Relaxed surfaces of Ta2MnB2 (P4/mbm)

Miller indices refer to the conventional cell with roughly a = 5.9 Å, c = 3.3 Å. A slab's termination, or an adsorbate's site, needn't be the most stable one. Unless it was free, the lattice is the bulk crystal's, which may come from another functional.

A (201) slab (40 B, 20 Mn and 40 Ta atoms), relaxed in r2SCAN:
100
Lattice="10.5578 0 0 4.1369 9.7107 0 0 0 24.6218" pbc="T T F"
B 6.828 3.68 7.546
B 14.175 8.535 7.546
B 3.993 0.004 7.551
B 11.34 4.859 7.551
Ta 5.764 1.609 7.732
Ta 9.003 4.668 7.73
Ta 13.111 6.464 7.732
Ta 5.793 9.523 7.73
Mn 3.145 2.052 7.922
Mn 8.403 2.099 7.891
Mn 10.492 6.908 7.922
Mn 5.193 6.954 7.891
B 10.02 0.439 8.245
B 2.255 4.183 8.247
B 6.809 5.295 8.245
B 9.603 9.038 8.247
Ta 11.031 2.605 8.282
Ta 4.634 4.28 8.29
Ta 7.82 7.46 8.282
Ta 11.981 9.136 8.29
B 4.814 2.379 9.68
B 9.355 3.497 9.68
B 12.161 7.234 9.68
B 6.144 8.352 9.68
Ta 3.795 0.248 9.872
Ta 6.988 3.382 9.872
Ta 11.142 5.103 9.872
Ta 3.777 8.238 9.872
Mn 1.177 0.763 10.081
Mn 6.44 0.776 10.085
Mn 3.23 5.631 10.085
Mn 8.525 5.619 10.081
Ta 9.06 1.228 10.406
Ta 2.606 2.999 10.407
Ta 5.849 6.083 10.406
Ta 9.953 7.855 10.407
B 10.803 2.862 10.608
B 4.801 3.959 10.611
B 7.593 7.717 10.608
B 12.148 8.815 10.611
B 2.745 1.037 11.832
B 7.308 2.112 11.83
B 10.092 5.892 11.832
B 4.098 6.967 11.83
Ta 4.946 2.016 12.017
Ta 9.071 3.754 12.016
Ta 12.294 6.872 12.017
Ta 5.861 8.609 12.016
Mn 6.421 4.24 12.311
Mn 11.7 4.24 12.311
Mn 8.489 9.095 12.311
Mn 13.768 9.095 12.311
Ta 11.106 1.608 12.605
Ta 3.77 4.726 12.605
Ta 7.895 6.463 12.605
Ta 11.118 9.582 12.605
B 8.744 1.513 12.792
B 2.75 2.588 12.79
B 5.533 6.368 12.792
B 10.097 7.443 12.79
B 5.249 0.763 14.014
B 8.041 4.521 14.011
B 12.596 5.618 14.014
B 4.83 9.376 14.011
Ta 2.889 0.625 14.214
Ta 6.993 2.397 14.216
Ta 10.236 5.48 14.214
Ta 3.782 7.252 14.216
Mn 9.612 2.849 14.536
Mn 4.317 2.861 14.541
Mn 6.402 7.704 14.536
Mn 11.664 7.716 14.541
Ta 9.064 0.242 14.75
Ta 1.7 3.376 14.749
Ta 5.854 5.097 14.75
Ta 9.047 8.232 14.749
B 6.698 0.128 14.942
B 0.681 1.246 14.942
B 3.487 4.983 14.942
B 8.028 6.101 14.942
Ta 5.022 1.02 16.34
Ta 8.208 4.199 16.332
Ta 12.369 5.875 16.34
Ta 4.997 9.055 16.332
B 6.033 3.185 16.377
B 10.587 4.297 16.375
B 13.38 8.04 16.377
B 7.376 9.152 16.375
Mn 7.649 1.526 16.731
Mn 2.35 1.572 16.699
Mn 4.439 6.381 16.731
Mn 9.697 6.427 16.699
Ta 10.289 2.016 16.89
Ta 3.838 3.812 16.892
Ta 7.078 6.871 16.89
Ta 11.186 8.667 16.892
B 12.06 3.621 17.071
B 6.014 4.8 17.076
B 8.849 8.476 17.071
B 13.362 9.655 17.076

A (110) slab (16 B, 8 Mn and 16 Ta atoms, net moment 1.3 μB), relaxed in r2SCAN with the first 18 atoms held:
40
Lattice="3.3044 0 0 0 8.2301 0 0 0 30.8139" pbc="T T F"
Mn 0 0 12.143
Mn 0 4.115 12.143
Ta 1.652 6.173 12.72
B 0 2.058 13.273
Ta 1.652 0.576 14.202
Ta 1.652 3.539 14.202
B 0 5.246 14.202
B 0 7.099 14.202
B 0 2.058 15.13
Ta 1.652 6.173 15.684
Mn 0 0 16.26
Mn 0 4.115 16.26
Ta 1.652 2.058 16.836
B 0 6.173 17.389
B 0 1.131 18.318
B 0 2.984 18.318
Ta 1.652 4.692 18.318
Ta 1.652 7.654 18.318
Ta 1.652 6.173 7.49
Mn 0 4.174 8.004
Mn 0 8.171 8.004
Ta 1.652 2.058 8.591
B 0 6.173 9.152
B 0 1.155 10.07
B 0 2.96 10.07
Ta 1.652 4.692 10.098
Ta 1.652 7.654 10.098
B 0 6.173 11.012
Ta 1.652 2.058 11.561
B 0 6.173 19.263
Ta 1.652 2.058 19.824
Mn 0 0.027 20.356
Mn 0 4.088 20.356
Ta 1.652 6.173 21.052
B 0 2.058 21.495
B 0 5.216 22.29
B 0 7.129 22.29
Ta 1.652 0.576 22.532
Ta 1.652 3.539 22.532
B 0 2.058 23.223

A (211) slab (40 B, 20 Mn and 40 Ta atoms), relaxed in r2SCAN:
100
Lattice="8.8687 0 0 -3.6936 12.3459 0 0 0 25.1253" pbc="T T F"
Mn 3.971 11.946 7.45
B 4.37 2.078 8.175
Ta 2.51 3.494 8.205
B -1.861 8.219 8.185
Ta 5.105 9.555 8.212
Mn 2.541 0.762 8.418
B 7.452 3.565 8.371
Mn 5.163 6.871 8.445
B 1.147 9.71 8.359
Ta -1.21 5.964 8.496
Ta 1.308 12.118 8.463
Ta 0.013 1.728 8.628
Ta 2.569 7.868 8.635
B 2.815 10.167 8.585
B 0.244 3.998 8.682
B 3.337 5.558 8.814
Ta -1.019 10.328 8.848
B -2.996 11.72 8.756
Ta 5.28 4.165 8.862
Mn 6.42 1.8 9.339
Mn 0.111 8.026 9.445
Ta 1.272 5.662 10.042
Ta 3.845 11.804 10.131
B 3.282 4.326 10.19
B -3.013 10.489 10.182
B 6.235 5.79 10.33
B -0.052 11.958 10.331
Ta 3.872 2.035 10.463
Mn 1.375 2.933 10.476
Ta -2.413 8.202 10.464
Mn 3.955 9.106 10.476
Ta 1.443 10.116 10.644
B 5.346 0.153 10.737
Ta -1.154 3.941 10.655
B -0.925 6.32 10.76
Ta 1.433 0.277 10.881
B 8.315 1.646 10.861
Ta 4.024 6.461 10.902
B 2.037 7.828 10.855
Mn 5.195 4.094 11.527
Mn -1.085 10.253 11.507
B 8.315 0.405 12.205
Ta 6.321 1.764 12.173
B 2.028 6.576 12.201
Ta 0.046 7.935 12.182
B 2.403 1.899 12.331
B 4.99 8.079 12.334
Ta 2.636 4.302 12.464
Ta 5.226 10.467 12.471
Mn 0.134 5.245 12.55
Mn 2.704 11.432 12.574
Ta 3.896 0.029 12.661
Ta 6.481 6.21 12.653
B 4.129 2.432 12.793
B -2.152 8.598 12.791
B 7.085 3.926 12.92
Ta 2.792 8.742 12.942
B 0.809 10.101 12.924
Ta 0.211 2.568 12.951
Mn 1.337 0.236 13.598
Mn 3.923 6.424 13.618
Ta 5.099 4.054 14.244
Ta -1.186 10.215 14.222
B 7.085 2.685 14.264
B 0.801 8.849 14.27
B 1.185 4.178 14.388
B 3.763 10.357 14.365
Ta 7.686 0.39 14.469
Ta 1.395 6.561 14.48
Mn 5.157 1.398 14.649
Mn -1.117 7.571 14.649
Ta 2.66 2.296 14.662
Ta 5.251 8.475 14.661
B 2.89 4.719 14.793
B 5.471 10.887 14.795
B 3.249 0.005 14.934
B 5.851 6.188 14.943
Ta -1.007 4.873 14.993
Ta 1.566 11.015 15.082
Mn 2.727 8.651 15.68
Mn 0.111 2.531 15.786
Ta 1.252 0.166 16.263
Ta 3.856 6.348 16.277
B -0.499 11.118 16.31
B 6.288 0.333 16.442
B 5.834 4.957 16.368
Ta 6.519 2.603 16.497
B 0.023 6.51 16.539
Ta 0.268 8.809 16.489
Ta 4.048 10.714 16.629
Mn 3.991 3.569 16.707
Ta 1.529 4.559 16.661
Mn -2.325 9.806 16.68
B 7.948 0.766 16.753
B 1.691 6.966 16.766
Ta 4.022 0.837 16.92
B 2.161 2.253 16.95
Ta 6.601 7.122 16.913
B 4.699 8.457 16.94
Mn -1.133 4.731 17.675

A (100) slab (16 B, 8 Mn and 16 Ta atoms), relaxed in r2SCAN with the first 16 atoms held:
40
Lattice="3.3044 0 0 0 11.6415 0 0 0 25.8849" pbc="T T F"
B 0 5.169 11.016
B 0 10.99 11.016
Ta 1.652 1.052 11.408
Ta 1.652 6.872 11.408
Ta 1.652 3.962 12.223
Ta 1.652 9.783 12.223
B 0 2.258 12.614
B 0 8.079 12.614
Mn 0 0.005 13.271
Mn 0 5.826 13.271
B 0 3.572 13.927
B 0 9.393 13.927
Ta 1.652 1.868 14.318
Ta 1.652 7.689 14.318
Ta 1.652 4.779 15.133
Ta 1.652 10.599 15.133
Mn 0 5.661 7.22
Mn 0 11.482 7.22
B 0 3.475 8.336
B 0 9.296 8.336
Ta 1.652 1.902 8.452
Ta 1.652 7.723 8.452
Ta 1.652 4.776 9.291
Ta 1.652 10.597 9.291
B 0 0.723 9.717
B 0 6.543 9.717
Mn 0 2.89 10.404
Mn 0 8.711 10.404
B 0 0.664 15.599
B 0 6.485 15.599
Mn 0 2.926 16.137
Mn 0 8.746 16.137
B 0 5.092 16.816
B 0 10.913 16.816
Ta 1.652 1.031 17.324
Ta 1.652 6.852 17.324
Ta 1.652 3.897 18.047
Ta 1.652 9.717 18.047
B 0 2.389 18.202
B 0 8.209 18.202

A (301) slab (56 B, 28 Mn and 56 Ta atoms), relaxed in r2SCAN:
140
Lattice="11.6415 0 0 5.8232 11.4958 0 0 0 26.6121" pbc="T T F"
Mn 0.209 0.271 7.271
Ta 15.663 9.667 7.614
Ta 9.784 9.645 7.656
B 5.098 7.621 7.834
B 10.931 7.641 7.827
B 8.169 11.116 8.109
Ta 6.818 9.257 8.248
Ta 12.649 9.289 8.247
B 14.039 11.068 8.191
Mn 8.761 7.298 8.276
Mn 14.579 7.317 8.284
Ta 4.754 5.364 8.437
Ta 10.596 5.367 8.444
B 3.612 3.305 8.638
B 9.448 3.316 8.628
B 6.492 6.917 8.69
B 12.323 6.944 8.683
Mn 5.791 2.929 9.037
Mn 11.627 2.877 8.993
Ta 3.908 0.972 9.145
Ta 9.749 0.964 9.135
Ta 7.741 4.906 9.079
Ta 13.552 4.914 9.085
B 10.948 10.388 9.444
B 8.089 2.595 9.525
B 16.793 10.387 9.456
B 2.267 2.609 9.556
Ta 6.86 0.514 9.804
Ta 1.083 0.511 9.883
Mn 8.753 9.948 9.967
Mn 14.583 9.956 10
Ta 4.81 8.1 10.112
Ta 10.628 8.099 10.108
B 3.581 6.066 10.292
B 9.403 6.063 10.286
B 6.488 9.728 10.514
B 12.294 9.735 10.509
Ta 7.671 7.672 10.735
Ta 13.492 7.682 10.733
Mn 5.814 5.668 10.772
Mn 11.636 5.681 10.779
Ta 3.941 3.768 10.914
Ta 9.765 3.758 10.907
B 5.134 1.716 11.061
B 10.967 1.715 11.06
B 8.075 5.39 11.363
B 13.895 5.399 11.367
Ta 6.885 3.341 11.52
Ta 12.697 3.346 11.52
Mn 2.913 1.388 11.597
Mn 8.728 1.352 11.564
Ta 10.583 10.934 11.688
Ta 16.42 10.932 11.699
B 9.383 8.886 11.935
B 15.211 8.885 11.947
B 6.478 1.053 12.129
B 0.658 1.061 12.161
Ta 7.686 10.512 12.392
Ta 13.501 10.513 12.381
Mn 5.827 8.561 12.504
Mn 11.645 8.56 12.491
Ta 3.954 6.594 12.579
Ta 9.775 6.588 12.569
B 5.17 4.56 12.761
B 10.991 4.558 12.758
B 8.076 8.217 13.05
B 13.9 8.22 13.053
Ta 6.855 6.198 13.248
Mn 2.908 4.223 13.307
Mn 8.731 4.228 13.305
Ta 12.682 6.196 13.251
Ta 4.784 2.253 13.364
Ta 10.599 2.255 13.36
B 3.563 0.234 13.562
B 9.38 0.231 13.558
B 6.469 3.891 13.85
B 12.289 3.894 13.854
Ta 1.864 1.863 14.043
Ta 7.685 1.857 14.033
Mn 5.818 11.388 14.121
Mn 11.635 11.387 14.108
Ta 9.777 9.435 14.22
Ta 15.603 9.434 14.231
B 5.161 7.398 14.483
B 10.981 7.39 14.451
B 8.079 11.062 14.677
B 13.893 11.062 14.665
Ta 6.879 9.013 14.924
Ta 12.684 9.015 14.913
Mn 8.726 7.063 15.015
Mn 14.552 7.099 15.048
Ta 4.754 5.111 15.092
Ta 10.583 5.105 15.092
B 3.564 3.061 15.249
B 9.386 3.053 15.245
B 6.505 6.735 15.551
B 12.314 6.736 15.551
Ta 7.698 4.683 15.698
Ta 13.515 4.693 15.705
Mn 5.826 2.783 15.84
Mn 11.645 2.77 15.832
Ta 3.968 0.78 15.877
Ta 9.789 0.769 15.879
B 10.974 10.219 16.098
B 16.81 10.213 16.103
B 2.236 2.389 16.325
B 8.058 2.385 16.319
Ta 1.011 0.352 16.504
Ta 6.829 0.351 16.5
Mn 8.71 9.999 16.645
Mn 14.521 9.991 16.612
Ta 10.556 7.941 16.729
Ta 4.779 7.937 16.808
B 9.372 5.843 17.056
B 3.55 5.856 17.086
B 6.514 9.559 17.168
B 12.312 9.56 17.155
Ta 3.898 3.545 17.532
Ta 9.728 3.537 17.527
Ta 7.731 7.479 17.467
Ta 13.532 7.488 17.477
Mn 5.848 5.522 17.575
Mn 11.654 5.575 17.619
B 5.147 1.534 17.922
B 10.957 1.507 17.929
B 8.027 5.146 17.974
B 13.832 5.135 17.984
Ta 6.885 3.087 18.174
Ta 12.685 3.084 18.168
Mn 8.702 1.135 18.328
Mn 2.878 1.153 18.336
B 15.065 8.879 18.421
Ta 10.644 10.69 18.364
Ta 16.454 10.658 18.365
B 9.293 8.831 18.503
B 0.708 0.81 18.785
B 6.541 0.831 18.778
Ta 7.679 10.303 18.956
Ta 13.441 10.28 18.998
Mn 11.43 8.181 19.341

A (221) slab (48 B, 24 Mn and 48 Ta atoms, net moment 5.3 μB), relaxed in r2SCAN:
120
Lattice="8.2301 0 0 0 15.5724 0 0 0 25.5531" pbc="T T F"
B 2.058 0.715 7.52
Ta 0.632 2.612 7.677
Ta 3.483 2.612 7.677
B 2.058 4.3 7.763
Ta 6.173 6.022 8.147
Ta 2.058 13.924 8.133
Mn 4.13 0.047 8.322
Mn 8.215 0.047 8.322
Mn 0.049 7.866 8.289
Mn 4.066 7.866 8.289
B 5.285 3.87 8.489
B 7.06 3.87 8.489
B 1.204 11.769 8.496
B 2.912 11.769 8.496
Ta 6.173 1.792 8.843
Ta 2.058 9.632 8.865
Ta 0.57 5.307 9.208
Ta 3.545 5.307 9.208
B 2.058 3.412 9.296
B 2.058 7.232 9.345
B 6.173 11.257 9.251
Ta 4.68 13.065 9.293
Ta 7.665 13.065 9.293
B 6.173 14.972 9.275
Ta 2.058 1.121 9.826
Ta 6.173 8.929 9.765
Mn 4.122 10.529 9.986
Mn 8.224 10.529 9.986
Mn 0.01 2.806 10.189
Mn 4.105 2.806 10.189
B 5.274 6.682 10.187
B 7.071 6.682 10.187
B 1.139 14.482 10.199
B 2.976 14.482 10.199
Ta 6.173 4.507 10.602
Ta 2.058 12.344 10.613
B 2.058 6.224 10.905
B 6.173 14.016 10.907
Ta 4.699 0.326 11.014
Ta 7.646 0.326 11.014
Ta 0.575 8.09 11.018
Ta 3.54 8.09 11.018
B 6.173 2.214 11.142
B 2.058 10.013 11.101
Ta 2.058 3.937 11.538
Ta 6.173 11.724 11.529
B 1.126 1.714 11.933
B 2.989 1.714 11.933
Mn 0.004 5.582 11.897
Mn 4.111 5.582 11.897
B 5.254 9.509 11.865
B 7.092 9.509 11.865
Mn 4.118 13.417 11.901
Mn 8.227 13.417 11.901
Ta 6.173 7.308 12.29
Ta 2.058 15.107 12.309
B 2.058 9.016 12.645
B 6.173 1.215 12.667
Ta 0.567 10.918 12.731
Ta 3.548 10.918 12.731
Ta 4.683 3.105 12.823
Ta 7.663 3.105 12.823
B 6.173 5.008 12.909
B 2.058 12.809 12.886
Ta 6.173 14.489 13.244
Ta 2.058 6.716 13.263
B 5.241 12.31 13.621
B 7.104 12.31 13.621
Mn 0.003 0.607 13.652
Mn 4.112 0.607 13.652
B 1.139 4.515 13.689
B 2.977 4.515 13.689
Mn 4.119 8.442 13.656
Mn 8.226 8.442 13.656
Ta 2.058 2.299 14.024
Ta 6.173 10.087 14.015
B 2.058 11.81 14.411
B 6.173 4.011 14.452
Ta 4.69 5.933 14.535
Ta 7.655 5.933 14.535
Ta 0.584 13.698 14.539
Ta 3.531 13.698 14.539
B 2.058 0.008 14.646
B 6.173 7.8 14.648
Ta 6.173 1.68 14.94
Ta 2.058 9.517 14.951
B 1.159 7.342 15.366
B 2.956 7.342 15.366
Mn 4.125 11.218 15.364
Mn 8.22 11.218 15.364
B 5.254 15.114 15.355
B 7.091 15.114 15.355
Mn 0.006 3.494 15.567
Mn 4.109 3.494 15.567
Ta 6.173 12.903 15.727
Ta 2.058 5.095 15.788
B 6.173 6.792 16.208
Ta 0.565 0.959 16.26
Ta 3.55 0.959 16.26
B 2.058 2.767 16.303
Ta 4.685 8.717 16.345
Ta 7.66 8.717 16.345
B 6.173 10.612 16.257
B 2.058 14.624 16.278
Ta 6.173 4.392 16.688
Ta 2.058 12.232 16.71
B 5.319 2.255 17.057
B 7.027 2.255 17.057
B 1.17 10.154 17.064
B 2.945 10.154 17.064
Mn 0.015 13.977 17.231
Mn 4.1 13.977 17.231
Mn 4.164 6.158 17.264
Mn 8.181 6.158 17.264
Ta 6.173 0.1 17.42
Ta 2.058 8.002 17.406
B 6.173 9.724 17.79
Ta 4.747 11.412 17.876
Ta 7.598 11.412 17.876
B 6.173 13.309 18.033
